Relaxed structures: amorphous Zr86Al8La6 oxide

A learned potential made each cell by melting and quenching, and DFT then relaxed it at 0 K.

A cell of the glass, with its volume free (Al2La2O66Zr30), relaxed in r2SCAN+rVV10:
100
Lattice="10.8226 0 0 0 10.8226 0 0 0 10.8226" pbc="T T T"
O 1.554 2.359 0.156
O 2.288 7.687 0.152
O 0.415 10.533 0.23
Zr 3.641 3.471 0.272
Zr 5.927 5.826 0.334
O 6.897 1.483 0.742
Zr 8.002 3.209 0.672
O 5.915 7.771 0.767
O 2.035 4.816 0.878
O 5.832 3.818 0.976
O 7.83 5.415 1.064
Zr 9.315 6.736 1.076
O 10.168 3.589 1.204
Zr 1.826 9.432 1.279
Zr 0.189 1.576 1.407
O 9.062 8.648 1.464
O 5.233 10.674 1.662
Zr 2.799 6.451 1.802
O 9.259 0.314 1.906
O 4.612 5.71 2.108
O 1.95 0.414 2.242
O 3.785 2.706 2.173
O 3.401 8.476 2.313
Zr 7.152 0.695 2.556
Zr 5.415 8.653 2.583
O 10.07 5.886 2.696
O 0.461 8.519 2.673
O 8.073 2.911 2.754
Zr 3.787 0.837 2.997
Zr 5.414 3.91 3.185
O 7.255 9.505 3.152
O 0.142 2.209 3.383
Zr 9.805 3.887 3.418
Zr 9.421 9.57 3.377
O 5.814 1.833 3.601
O 2.082 6.397 3.644
O 4.778 10.155 4.027
O 5.734 7.341 4.062
O 8.434 0.629 4.274
Zr 0.23 6.973 4.281
O 3.953 4.248 4.489
O 9.023 7.932 4.535
O 6.685 4.039 4.697
O 3.11 1.178 4.833
O 10.805 10.17 4.808
O 10.684 5.077 4.936
Zr 7.363 2.209 5.256
O 9.289 3.027 5.261
Zr 10.509 1.302 5.385
O 2.705 9.018 5.357
Zr 7.042 8.013 5.467
La 3.64 6.831 5.592
Zr 2.993 3.029 5.753
O 1.023 2.856 5.949
Zr 4.248 10.402 5.979
O 0.944 7.133 6.17
O 5.256 8.729 6.238
O 5.791 1.163 6.267
O 6.822 6.4 6.459
Zr 1.174 9.349 6.609
O 8.85 0.929 6.705
O 2.598 4.781 6.793
Zr 0.348 4.602 6.884
O 0.665 0.469 7.036
O 10.023 8.736 7.099
O 7.41 3.053 7.22
O 3.572 1.929 7.346
O 7.51 9.136 7.343
Al 8.984 10.092 7.364
O 9.346 5.654 7.566
O 2.99 10.03 7.698
Zr 7.347 5.05 7.807
O 5.173 4.333 7.892
Zr 5.489 2.303 7.982
O 3.663 6.883 8.107
Al 3.539 5.1 8.431
O 10.572 3.17 8.485
Zr 10.455 7.231 8.524
Zr 8.771 1.977 8.632
O 0.974 5.624 8.552
O 1.208 8.539 8.623
La 1.982 1.106 8.95
O 9.379 10.788 8.898
O 6.774 1.13 8.977
Zr 6.937 8.419 9.162
Zr 3.179 8.516 9.218
O 5.151 9.337 9.186
O 2.54 3.763 9.252
O 6.763 6.388 9.299
O 7.886 3.78 9.549
O 9.01 8.155 9.741
O 4.415 1.913 9.901
Zr 0.695 4.296 10.181
O 4.232 5.286 10.197
Zr 5.452 0.18 10.465
O 10.486 6.101 10.481
O 9.331 1.693 10.639
O 7.205 9.879 10.569
O 3.159 10.248 10.558
Zr 9.202 10.168 10.818

A cell of the glass, with its volume free (Al2La2O66Zr30), relaxed in r2SCAN+rVV10:
100
Lattice="10.7286 0 0 0 10.7286 0 0 0 10.7286" pbc="T T T"
O 8.316 0.286 0.096
O 9.701 4.225 0.188
O 4.866 0.952 0.261
Zr 5.05 3.039 0.274
O 8.038 7.997 0.281
O 6.961 5.567 0.405
O 10.117 1.89 0.534
Zr 0.833 3.313 0.499
O 2.936 2.703 0.638
O 1.146 0.254 0.828
O 10.211 9.184 0.912
O 4.542 6.592 1.131
O 10.073 6.675 1.07
O 2.128 7.576 1.147
Zr 6.536 10.709 1.098
Zr 3.012 0.677 1.226
O 6.97 2.187 1.191
O 2.058 5.006 1.581
O 5.694 8.742 1.789
Zr 10.012 0.365 1.943
Al 9.049 8.066 1.873
O 4.978 3.984 2.102
Zr 6.153 5.697 2.295
O 8.266 9.733 2.447
O 1.069 2.755 2.538
Zr 0.719 6.25 2.55
Zr 3.759 7.979 2.593
O 3.23 9.95 2.628
O 7.719 7.118 2.804
O 3.645 1.764 2.989
Zr 2.996 3.686 2.981
O 5.969 0.228 3.102
O 9.186 1.92 3.21
O 9.868 5.051 3.168
O 10.107 7.684 3.519
O 0.334 10.477 3.51
O 4.858 6.502 3.625
O 2.072 7.402 3.675
La 6.942 2.271 3.803
Zr 6.767 8.97 3.806
O 6.963 4.761 3.964
Zr 10.447 3.233 4.104
O 1.451 4.709 4.199
Zr 3.981 0.293 4.361
O 4.755 8.977 4.505
Zr 8.709 6.134 4.587
Zr 0.785 8.919 4.607
O 3.924 4.235 4.759
O 6.833 7.3 5.132
O 2.531 9.792 5.261
Zr 5.572 5.427 5.426
O 7.502 9.821 5.433
O 5.478 1.212 5.53
O 9.259 4.38 5.487
O 2.916 1.507 5.692
O 7.988 2.075 5.949
O 0.059 2.329 5.89
Zr 2.332 5.377 5.913
O 9.295 7.234 6.209
O 1.78 7.387 6.188
O 4.107 6.405 6.435
Zr 3.733 8.439 6.363
O 0.099 9.366 6.422
O 7.09 5.684 6.792
Zr 7.195 0.498 6.918
Zr 4.213 2.256 7.003
O 5.472 3.886 6.95
Zr 9.32 3.128 7.146
Zr 7.431 7.812 7.059
La 1.244 0.605 7.222
O 2.705 3.846 7.239
O 0.651 5.408 7.269
O 5.47 9.002 7.295
Zr 0.285 7.653 7.626
O 2.873 9.486 7.832
O 8.065 9.594 7.969
O 5.613 0.968 8.054
Al 1.302 4.1 8.254
O 8.52 1.591 8.387
O 3.177 1.298 8.495
O 0.211 2.775 8.544
Zr 6.306 4.817 8.56
O 8.417 4.373 8.763
O 6.84 6.852 8.908
O 9.395 7.353 8.874
Zr 4.408 10.262 8.928
O 0.113 9.596 9.019
O 1.517 7.347 9.32
O 4.21 7.516 9.462
O 6.454 3.038 9.57
Zr 8.932 9.383 9.737
O 1.668 4.647 9.842
O 4.529 4.728 9.82
O 6.102 9.608 10.063
Zr 8.422 2.509 10.247
Zr 8.829 5.989 10.294
Zr 2.973 6.183 10.384
Zr 5.865 7.651 10.558
Zr 1.324 9.024 10.601
O 3.175 9.841 10.565

A cell of the glass, with its volume free (Al3La3O67Zr29), relaxed in r2SCAN+rVV10:
102
Lattice="10.9581 0 0 0 10.9581 0 0 0 10.9581" pbc="T T T"
Zr 4.922 6.646 0.045
O 8.246 10.628 0.044
O 5.593 10.894 0.192
O 7.61 2.505 0.291
O 9.235 7.771 0.325
O 3.088 1.223 0.459
Zr 3.41 3.204 0.536
O 6.465 5.448 0.809
O 3.337 5.773 1.092
O 0.972 10.034 1.232
Zr 8.49 6.036 1.325
Zr 7.084 0.846 1.417
O 5.27 3.322 1.413
Zr 0.873 4.832 1.425
O 10.496 3.289 1.6
O 4.966 7.784 1.708
La 9.755 9.36 2.004
O 2.295 3.413 2.177
O 10.201 5.767 2.389
La 2.931 10.657 2.411
O 7.415 10.002 2.55
O 8.831 1.226 2.569
O 7.96 4.215 2.566
Al 6.188 4.304 2.613
O 8.011 7.469 2.608
Zr 3.651 6.557 3.023
O 1.682 5.625 3.145
O 6.355 1.211 3.328
Zr 9.384 3.06 3.342
O 5.864 5.926 3.312
Zr 6.305 8.351 3.308
O 2.807 8.264 3.423
O 0.166 8.133 3.596
O 4.837 9.9 3.698
O 3.398 1.667 3.805
O 5.821 3.566 4.244
Zr 2.432 3.697 4.203
O 9.891 10.382 4.212
Zr 7.998 0.133 4.327
Zr 0.003 6.179 4.321
O 3.802 5.142 4.507
O 1.894 10.475 4.664
Zr 5.105 1.705 4.848
O 9.967 4.395 4.827
O 0.933 2.456 4.891
O 4.987 7.522 4.892
O 7.424 9.07 4.958
O 8.654 1.995 5.145
Zr 3.611 9.033 5.162
Zr 0.243 9.241 5.256
Zr 5.72 5.323 5.379
O 1.316 5.105 5.536
O 10.003 7.362 5.717
O 3.306 2.852 5.95
O 4.162 0.07 6.048
O 6.716 0.476 6.019
Zr 2.152 1.058 6.109
O 1.948 8.13 6.115
O 7.473 4.305 6.352
Zr 0.266 3.739 6.529
Zr 8.379 8.252 6.53
O 6.93 6.685 6.66
O 5.578 2.594 6.838
O 9.701 9.762 6.806
Zr 7.612 2.29 6.924
Al 5.593 10.369 7.019
O 4.642 5.439 7.141
O 0.459 1.77 7.227
O 1.343 10.328 7.197
O 4.265 8.886 7.298
O 6.817 9.125 7.725
Zr 3.971 3.385 7.863
O 9.857 4.204 7.916
O 2.013 4.187 7.965
Zr 8.066 5.272 8.044
Zr 5.422 7.259 8.004
Zr 10.55 0.163 8.113
O 3.076 1.492 8.127
Zr 2.138 8.55 8.118
O 8.824 1.2 8.226
O 8.906 7.171 8.294
O 1.026 6.876 8.399
O 5.664 0.167 8.602
O 7.503 3.395 8.806
O 6.362 5.758 9.225
O 3.553 7.143 9.237
O 0.179 9.159 9.388
Zr 2.17 5.514 9.467
Zr 3.973 0.567 9.69
Zr 10.307 7.192 9.734
O 2.636 9.956 9.735
O 4.842 2.483 9.756
Zr 6.834 9.929 9.812
O 4.112 4.68 9.93
O 0.172 0.788 9.964
O 5.849 8.189 9.961
La 9.723 2.787 10.166
Zr 6.302 3.809 10.377
O 9.108 5.275 10.362
Al 1.045 10.311 10.504
O 1.603 3.852 10.647
O 0.792 6.268 10.886

A cell of the glass, with its volume free (Al3LaO66Zr30), relaxed in r2SCAN+rVV10:
100
Lattice="10.6192 0 0 0 10.6192 0 0 0 10.6192" pbc="T T T"
Zr 0.821 1.315 0.172
Zr 4.973 7.869 0.186
O 2.6 2.139 0.35
O 9.723 2.402 0.449
Zr 7.355 4.493 0.404
O 4.709 10.14 0.352
Al 6.22 0.429 0.5
O 7.978 10.476 0.475
O 6.894 2.194 0.739
O 3.822 6.109 0.664
O 9.365 5.088 0.955
O 0.798 7.016 0.971
O 0.975 10.093 1.116
O 6.376 6.036 1.201
O 2.265 4.335 1.496
O 4.727 3.242 1.644
O 6.1 8.518 1.82
O 3.219 8.456 1.878
O 8.602 7.8 2.019
Zr 2.408 6.279 2.113
Zr 9.912 3.528 2.182
O 0.79 2.027 2.27
O 6.262 0.392 2.365
O 7.825 3.791 2.43
Zr 2.851 2.591 2.507
Zr 8.277 9.849 2.597
O 8.952 1.259 2.729
Zr 6.293 2.42 2.783
O 3.231 0.587 2.864
Zr 6.76 6.88 3.015
Zr 4.769 9.567 2.999
Zr 1.642 9.667 3.067
O 0.508 5.282 3.17
Zr 10.089 7.138 3.231
O 10.207 9.334 3.215
O 1.583 7.647 3.637
O 8.513 6.043 3.931
O 4.917 7.596 3.898
O 4.464 2.69 4.131
O 6.194 5.067 4.103
O 3.124 5.469 4.05
O 7.385 8.622 4.105
O 9.85 3.409 4.33
Zr 10.145 1.29 4.382
O 1.931 2.657 4.373
O 7.148 2.453 4.633
O 3.243 9.479 4.565
O 1.198 0.209 4.745
O 5.3 0.155 4.682
Zr 8.002 4.326 4.913
O 8.552 10.601 4.862
Zr 1.294 4.481 5.04
Zr 3.196 7.501 5.094
Zr 3.423 1.036 5.18
Zr 4.636 4.576 5.29
O 10.156 7.485 5.379
Zr 8.485 8.618 5.831
Zr 6.861 0.786 5.916
O 1.695 6.24 6.208
O 3.104 3.753 6.256
O 10.024 1.581 6.435
O 4.337 6.393 6.426
O 0.614 3.797 6.746
O 8.611 4.686 6.733
O 7.39 7.241 6.763
Al 0.675 7.68 6.822
O 5.051 1.302 6.896
O 5.941 4.311 6.905
O 2.411 8.446 6.875
O 2.388 1.082 7.032
O 7.61 2.172 7.138
O 10.196 9.144 7.208
O 7.514 9.874 7.183
Zr 0.469 0.335 7.545
Zr 9.468 3.203 7.809
Zr 2.206 3.183 7.93
Zr 6.545 6.009 7.996
Zr 3.041 6.739 8.133
Zr 6.05 2.673 8.357
O 0.93 7.155 8.628
La 3.965 0.02 8.787
O 0.672 2.14 8.777
O 3.989 2.565 8.947
O 4.93 6.713 8.928
O 10.358 4.611 9.014
O 2.682 4.884 8.978
O 9.332 0.647 9.067
Zr 8.168 9.489 9.15
O 6.386 0.818 9.327
O 7.974 3.159 9.344
O 1.503 10.416 9.291
O 7.944 5.934 9.474
O 3.149 8.307 9.609
O 6.511 8.536 9.621
O 5.72 4.311 9.704
O 9.731 8.391 9.864
Zr 9.937 6.192 9.963
Al 8.329 1.609 10.289
Zr 1.206 8.63 10.291
Zr 3.805 4.069 10.588

A cell of the glass, with its volume free (Al2La2O64Zr29), relaxed in r2SCAN+rVV10:
97
Lattice="10.5676 0 0 0 10.5676 0 0 0 10.5676" pbc="T T T"
O 7.327 7.087 0.197
Zr 7.902 9.22 0.598
O 1.937 1.203 0.683
Zr 10.499 7.382 0.795
Zr 10.474 1.041 0.901
O 3.472 3.257 1.037
O 1.961 7.326 1.141
O 8.761 2.35 1.183
O 4.985 5.211 1.178
O 5.874 9.177 1.184
O 5.945 2.193 1.31
Zr 9.407 4.311 1.406
Zr 5.641 7.046 1.396
O 0.527 3.12 1.832
O 0.549 9.45 1.828
Zr 4.002 1.376 1.884
O 9.053 8.188 2.025
O 10.327 5.879 2.428
O 3.558 10.062 2.461
Zr 7.423 1.761 2.694
O 4.039 7.368 2.721
O 7.851 10.303 2.734
O 8.024 4.194 2.796
La 3.121 5.032 2.804
Zr 2.314 8.61 2.869
O 6.773 6.894 3.032
O 9.957 1.084 3.058
O 2.859 2.231 3.429
Zr 9.712 9.537 3.42
O 5.471 1.037 3.461
O 5.075 4.058 3.771
Zr 0.888 2.23 3.916
La 5.465 9.098 3.991
Zr 6.794 5.197 4.108
O 1.517 7.174 4.192
O 1.197 10.182 4.204
O 1.134 4.273 4.324
O 7.328 2.482 4.543
Zr 10.408 6.063 4.484
O 9.494 8.005 4.793
Zr 5.16 2.375 5.012
O 3.359 8.68 5.07
O 8.561 5.586 5.272
O 3.378 5.676 5.373
O 6.061 6.771 5.425
O 9.841 2.67 5.794
O 6.905 9.346 5.781
O 3.974 0.866 5.909
O 1.657 2.069 5.859
Al 2.428 7.195 5.928
Zr 2.245 10.272 5.908
O 6.39 4.283 6.065
Zr 2.194 4.136 6.155
Zr 7.933 7.509 6.264
O 0.898 5.861 6.441
Zr 7.998 3.037 6.468
O 4.047 3.392 6.597
O 6.304 1.671 6.662
O 0.396 0.027 6.883
O 1.595 8.498 6.867
Zr 5.151 5.716 6.986
O 8.756 9.138 7.379
Zr 0.226 1.839 7.54
Zr 7.108 10.399 7.491
O 3.352 6.532 7.7
O 8.639 1.408 7.808
O 9.142 6.61 7.806
O 6.604 7.034 7.807
Zr 4.457 1.705 7.946
O 1.233 3.721 7.93
O 5.027 10.275 7.952
O 8.784 4.03 8.204
Zr 10.557 8.982 8.251
O 2.362 1.323 8.445
Zr 0.091 5.411 8.442
O 5.831 4.932 8.821
O 0.831 7.244 9.116
O 6.281 2.106 9.158
O 3.858 3.292 9.152
Zr 7.647 5.891 9.212
O 6.938 9.534 9.337
O 2.858 9.063 9.507
O 0.535 10.44 9.585
Zr 8.203 2.349 9.697
Zr 2.794 6.965 9.651
Al 2.306 0.138 9.818
O 10.492 2.473 9.764
Zr 4.962 9.425 9.829
O 1.805 5.108 10.03
O 9.457 8.456 10.028
Zr 2.073 3.117 10.078
O 4.682 7.409 10.122
O 4.113 0.632 10.35
O 9.687 5.63 10.345
O 8.696 0.408 10.539
Zr 5.37 3.674 10.495
O 7.562 4.161 10.56
